Relaxed surfaces of NbS2 (R3m)

Miller indices refer to the conventional cell with roughly a = 3.4 Å, c = 19.1 Å. A slab's termination, or an adsorbate's site, needn't be the most stable one. Unless it was free, the lattice is the bulk crystal's, which may come from another functional.

A (0001) slab (2 Nb and 4 S atoms), relaxed in RPBE with the first 2 atoms held:
6
Lattice="3.3224 0 0 -1.6612 2.8773 0 0 0 23.9723" pbc="T T F"
S 0 0 10.526
S 0 1.918 13.446
S 0 0 7.36
Nb 0 1.918 8.943
Nb 1.661 0.959 15.027
S 0 1.918 16.613

A (0001) slab (2 Nb and 4 S atoms), relaxed in RPBE with the first 3 atoms held:
6
Lattice="3.3224 0 0 -1.6612 2.8773 0 0 0 23.9723" pbc="T T F"
S 0 0 6.11
Nb 0 1.918 7.693
S 0 0 9.276
S 0 1.918 14.104
Nb 1.661 0.959 15.685
S 0 1.918 17.266

A (0001) slab with C added as an adsorbate (1 C, 6 Nb and 12 S atoms), relaxed in RPBE with the first 9 atoms held:
19
Lattice="0 5.7545 0 -4.9836 2.8773 0 0 0 23.9723" pbc="T T F"
S -3.322 1.918 6.109
S 0 1.918 6.109
S -1.661 4.795 6.109
Nb -1.661 0.959 7.695
Nb -3.322 3.836 7.695
Nb 0 3.836 7.695
S -3.322 1.918 9.276
S 0 1.918 9.276
S -1.661 4.795 9.276
S -1.714 2.907 14.157
S 0 5.694 14.157
S -3.27 5.785 14.157
Nb 0 1.918 15.59
Nb -3.322 1.918 15.803
Nb -1.661 4.795 15.803
S 0 0.1 17.475
S -1.574 2.827 17.475
S -3.409 5.704 17.475
C 0 1.918 17.728

A (0001) slab with N added as an adsorbate (1 N, 6 Nb and 12 S atoms), relaxed in RPBE with the first 9 atoms held:
19
Lattice="0 5.7545 0 -4.9836 2.8773 0 0 0 23.9723" pbc="T T F"
S -3.322 1.918 6.109
S 0 1.918 6.109
S -1.661 4.795 6.109
Nb -1.661 0.959 7.695
Nb -3.322 3.836 7.695
Nb 0 3.836 7.695
S -3.322 1.918 9.276
S 0 1.918 9.276
S -1.661 4.795 9.276
S -1.664 2.857 14.122
S -3.322 5.682 14.125
S -4.981 8.612 14.122
Nb -0.009 1.882 15.711
Nb -1.652 4.759 15.711
Nb -3.322 7.632 15.691
S -3.322 5.594 17.276
S -4.922 2.937 17.423
S -1.723 2.937 17.423
N -3.322 2.173 17.835

A (0001) slab with N added as an adsorbate (1 N, 6 Nb and 12 S atoms), relaxed in RPBE with the first 9 atoms held:
19
Lattice="0 5.7545 0 -4.9836 2.8773 0 0 0 23.9723" pbc="T T F"
S -3.322 1.918 6.109
S 0 1.918 6.109
S -1.661 4.795 6.109
Nb -1.661 0.959 7.695
Nb -3.322 3.836 7.695
Nb 0 3.836 7.695
S -3.322 1.918 9.276
S 0 1.918 9.276
S -1.661 4.795 9.276
S -1.693 2.896 14.233
S 0 5.717 14.233
S -3.29 5.773 14.233
Nb -3.322 1.918 15.842
Nb 0 1.918 15.755
Nb -1.661 4.795 15.842
S -1.682 2.889 17.488
S 0 5.73 17.488
S -3.301 5.767 17.488
N 0 1.918 17.887

A (0001) slab with N added as an adsorbate (1 N, 6 Nb and 12 S atoms), relaxed in RPBE with the first 9 atoms held:
19
Lattice="0 5.7545 0 -4.9836 2.8773 0 0 0 23.9723" pbc="T T F"
S -3.322 1.918 6.109
S 0 1.918 6.109
S -1.661 4.795 6.109
Nb -1.661 0.959 7.695
Nb -3.322 3.836 7.695
Nb 0 3.836 7.695
S -3.322 1.918 9.276
S 0 1.918 9.276
S -1.661 4.795 9.276
S -1.777 2.946 14.244
S -3.438 5.824 14.244
S -0.116 0.068 14.409
Nb -3.369 1.946 15.87
Nb -0.116 2.067 15.87
Nb -1.846 4.824 15.87
S -0.117 0.067 17.443
S -1.777 2.946 17.464
S -3.439 5.823 17.464
N -0.115 0.069 18.969

A (0001) slab with N added as an adsorbate (1 N, 6 Nb and 12 S atoms), relaxed in RPBE with the first 9 atoms held:
19
Lattice="0 5.7545 0 -4.9836 2.8773 0 0 0 23.9723" pbc="T T F"
S 0 0 6.11
S -1.661 2.877 6.11
S -3.322 5.755 6.11
Nb -3.322 1.918 7.693
Nb 0 1.918 7.693
Nb -1.661 4.795 7.693
S 0 0 9.276
S -1.661 2.877 9.276
S -3.322 5.755 9.276
S -3.261 1.883 14.066
S 0 1.989 14.066
S -1.722 4.76 14.066
N 0 0 15.736
Nb -1.747 1.009 15.737
Nb 0 3.737 15.737
Nb -3.236 3.886 15.737
S -3.261 1.883 17.407
S 0 1.989 17.407
S -1.723 4.76 17.407

A (0001) slab with H added as an adsorbate (1 H, 6 Nb and 12 S atoms), relaxed in RPBE with the first 9 atoms held:
19
Lattice="0 5.7545 0 -4.9836 2.8773 0 0 0 23.9723" pbc="T T F"
S -3.322 1.918 6.109
S 0 1.918 6.109
S -1.661 4.795 6.109
Nb -1.661 0.959 7.695
Nb -3.322 3.836 7.695
Nb 0 3.836 7.695
S -3.322 1.918 9.276
S 0 1.918 9.276
S -1.661 4.795 9.276
S -1.758 2.932 14.109
S -3.418 5.81 14.109
S -0.096 0.055 14.229
Nb -3.358 1.939 15.701
Nb -0.096 2.044 15.701
Nb -1.818 4.815 15.701
S -0.096 0.056 17.204
S -1.757 2.933 17.31
S -3.418 5.81 17.31
H -0.097 0.056 18.562
